Relaxed structures: Cr(110) on LaAlO3(10−10) (rhombohedral perovskite structure)

The metal film is strained to fit the substrate, and the learned potential PET-MAD placed it. DFT then relaxed the substrate's upper half and the film's two nearest planes, with the rest of the film rigid.

The substrate's slab alone (24 Al, 24 La and 72 O atoms), relaxed in r2SCAN+rVV10:
120
Lattice="-2.028 4.9542 0 -24.2049 -9.9083 0 0 0 27.7485" pbc="T T F"
O -21.245 -8.366 5.501
O -9.143 -3.412 5.501
O -16.99 -1.504 5.5
O -4.887 3.45 5.5
La -13.257 -5.385 6.414
La -21.306 -2.979 6.414
La -1.154 -0.43 6.414
La -9.204 1.975 6.414
O -20.53 -5.211 6.62
O -14.267 -3.25 6.619
O -8.427 -0.256 6.62
O -2.165 1.704 6.619
Al -16.201 -6.616 6.667
Al -24.27 -4.164 6.667
Al -4.099 -1.662 6.667
Al -12.167 0.79 6.667
O -24.778 -5.816 6.94
O -17.72 -5.791 6.939
O -12.676 -0.862 6.94
O -5.618 -0.837 6.939
O -23.637 -8.256 7.311
O -18.623 -3.253 7.312
O -11.534 -3.302 7.311
O -6.52 1.701 7.312
Al -19.168 -4.97 7.87
Al -13.128 -2.465 7.869
Al -7.066 -0.016 7.87
Al -1.026 2.49 7.869
La -22.152 -6.216 8.011
La -16.13 -3.669 8.011
La -10.05 -1.262 8.011
La -4.028 1.285 8.011
O -15.211 -5.984 8.05
O -23.121 -3.922 8.05
O -3.108 -1.03 8.05
O -11.018 1.033 8.05
O -19.656 -6.692 8.636
O -7.554 -1.738 8.636
O -14.684 -1.581 8.636
O -2.582 3.373 8.636
O -20.601 -4.134 8.993
O -13.562 -4.066 8.992
O -8.498 0.82 8.993
O -1.46 0.888 8.992
O -24.276 -6.815 9.473
O -18.064 -4.731 9.473
O -12.173 -1.861 9.473
O -5.961 0.223 9.473
La -23.248 -9.512 9.594
Al -14.108 -5.771 9.596
La -11.146 -4.558 9.594
Al -22.185 -3.3 9.596
La -19.222 -2.089 9.595
Al -2.006 -0.817 9.596
Al -10.082 1.654 9.596
La -7.12 2.866 9.595
O -21.715 -7.362 10.194
O -16.621 -2.546 10.194
O -9.612 -2.408 10.194
O -4.518 2.408 10.194
O -15.58 -4.996 10.493
O -22.691 -4.886 10.494
O -3.478 -0.042 10.493
O -10.588 0.069 10.494
Al -23.206 -6.616 11.062
La -20.122 -5.34 11.054
Al -17.161 -4.123 11.062
La -14.068 -2.871 11.053
Al -11.103 -1.662 11.062
La -8.02 -0.386 11.054
Al -5.059 0.831 11.062
La -1.965 2.083 11.053
O -19.253 -7.641 11.174
O -7.15 -2.687 11.174
O -15.061 -0.621 11.174
O -2.959 4.333 11.174
O -23.755 -8.322 11.652
O -11.653 -3.367 11.652
O -18.749 -3.293 11.652
O -6.646 1.661 11.652
O -24.654 -5.847 12.02
O -17.654 -5.688 12.02
O -12.552 -0.893 12.02
O -5.552 -0.734 12.02
O -22.101 -6.42 12.611
O -16.236 -3.489 12.611
O -9.999 -1.465 12.611
O -4.133 1.465 12.611
La -15.165 -6.162 12.652
La -23.212 -3.763 12.652
La -3.062 -1.208 12.652
La -11.11 1.191 12.652
Al -18.148 -7.412 12.781
Al -26.215 -4.964 12.78
Al -6.045 -2.458 12.781
Al -14.113 -0.01 12.78
O -20.727 -4.175 13.333
O -13.681 -4.126 13.333
O -8.625 0.779 13.333
O -1.579 0.828 13.333
O -19.592 -6.586 13.72
O -14.564 -1.611 13.719
O -7.489 -1.632 13.72
O -2.461 3.343 13.719
O -23.058 -9.129 14.036
Al -21.114 -5.766 13.984
O -10.955 -4.175 14.036
Al -15.073 -3.263 13.984
O -18.817 -2.229 14.036
Al -9.012 -0.812 13.984
Al -2.971 1.691 13.984
O -6.715 2.725 14.036
La -24.059 -6.998 14.245
La -18.037 -4.449 14.245
La -11.957 -2.044 14.245
La -5.935 0.505 14.245
O -22.36 -5.9 15.145
O -16.055 -4.043 15.144
O -10.257 -0.946 15.145
O -3.952 0.912 15.144

The strained film alone (88 Cr atoms), relaxed in r2SCAN+rVV10:
88
Lattice="-2.028 4.9542 0 -24.2049 -9.9083 0 0 0 27.7485" pbc="T T F"
Cr -23.331 -8.072 17.391
Cr -20.854 -7.846 17.391
Cr -24.345 -5.595 17.391
Cr -21.868 -5.369 17.391
Cr -19.391 -5.144 17.391
Cr -16.914 -4.919 17.391
Cr -14.437 -4.694 17.391
Cr -11.96 -4.469 17.391
Cr -20.405 -2.667 17.391
Cr -17.928 -2.442 17.391
Cr -15.451 -2.217 17.391
Cr -12.974 -1.992 17.391
Cr -10.497 -1.766 17.391
Cr -8.02 -1.541 17.391
Cr -5.543 -1.316 17.391
Cr -3.066 -1.091 17.391
Cr -11.511 0.711 17.391
Cr -9.034 0.936 17.391
Cr -6.557 1.161 17.391
Cr -4.08 1.386 17.391
Cr -1.603 1.611 17.391
Cr -2.617 4.089 17.391
Cr -24.062 -9.423 19.473
Cr -25.076 -6.946 19.472
Cr -22.599 -6.721 19.472
Cr -20.122 -6.496 19.473
Cr -17.645 -6.27 19.473
Cr -15.168 -6.045 19.472
Cr -23.613 -4.244 19.473
Cr -21.136 -4.018 19.472
Cr -18.659 -3.793 19.472
Cr -16.182 -3.568 19.472
Cr -13.705 -3.343 19.473
Cr -11.228 -3.118 19.472
Cr -8.751 -2.893 19.473
Cr -14.719 -0.866 19.472
Cr -12.242 -0.641 19.473
Cr -9.765 -0.415 19.473
Cr -7.288 -0.19 19.473
Cr -4.811 0.035 19.472
Cr -2.334 0.26 19.472
Cr -8.302 2.287 19.473
Cr -5.825 2.512 19.473
Cr -3.348 2.737 19.472
Cr -23.331 -8.072 21.558
Cr -20.854 -7.847 21.558
Cr -24.345 -5.595 21.558
Cr -21.868 -5.37 21.558
Cr -19.391 -5.144 21.558
Cr -16.914 -4.919 21.558
Cr -14.437 -4.694 21.558
Cr -11.96 -4.469 21.558
Cr -20.405 -2.667 21.558
Cr -17.928 -2.442 21.558
Cr -15.451 -2.217 21.558
Cr -12.974 -1.992 21.558
Cr -10.497 -1.767 21.558
Cr -8.02 -1.541 21.558
Cr -5.543 -1.316 21.558
Cr -3.066 -1.091 21.558
Cr -11.511 0.71 21.558
Cr -9.034 0.936 21.558
Cr -6.557 1.161 21.558
Cr -4.08 1.386 21.558
Cr -1.603 1.611 21.558
Cr -2.617 4.088 21.558
Cr -24.062 -9.423 23.64
Cr -25.076 -6.946 23.64
Cr -22.599 -6.721 23.64
Cr -20.122 -6.496 23.64
Cr -17.645 -6.271 23.64
Cr -15.168 -6.045 23.64
Cr -23.613 -4.244 23.64
Cr -21.136 -4.019 23.64
Cr -18.659 -3.793 23.64
Cr -16.182 -3.568 23.64
Cr -13.705 -3.343 23.64
Cr -11.228 -3.118 23.64
Cr -8.751 -2.893 23.64
Cr -14.719 -0.866 23.64
Cr -12.242 -0.641 23.64
Cr -9.765 -0.416 23.64
Cr -7.288 -0.19 23.64
Cr -4.811 0.035 23.64
Cr -2.334 0.26 23.64
Cr -8.302 2.287 23.64
Cr -5.825 2.512 23.64
Cr -3.348 2.737 23.64
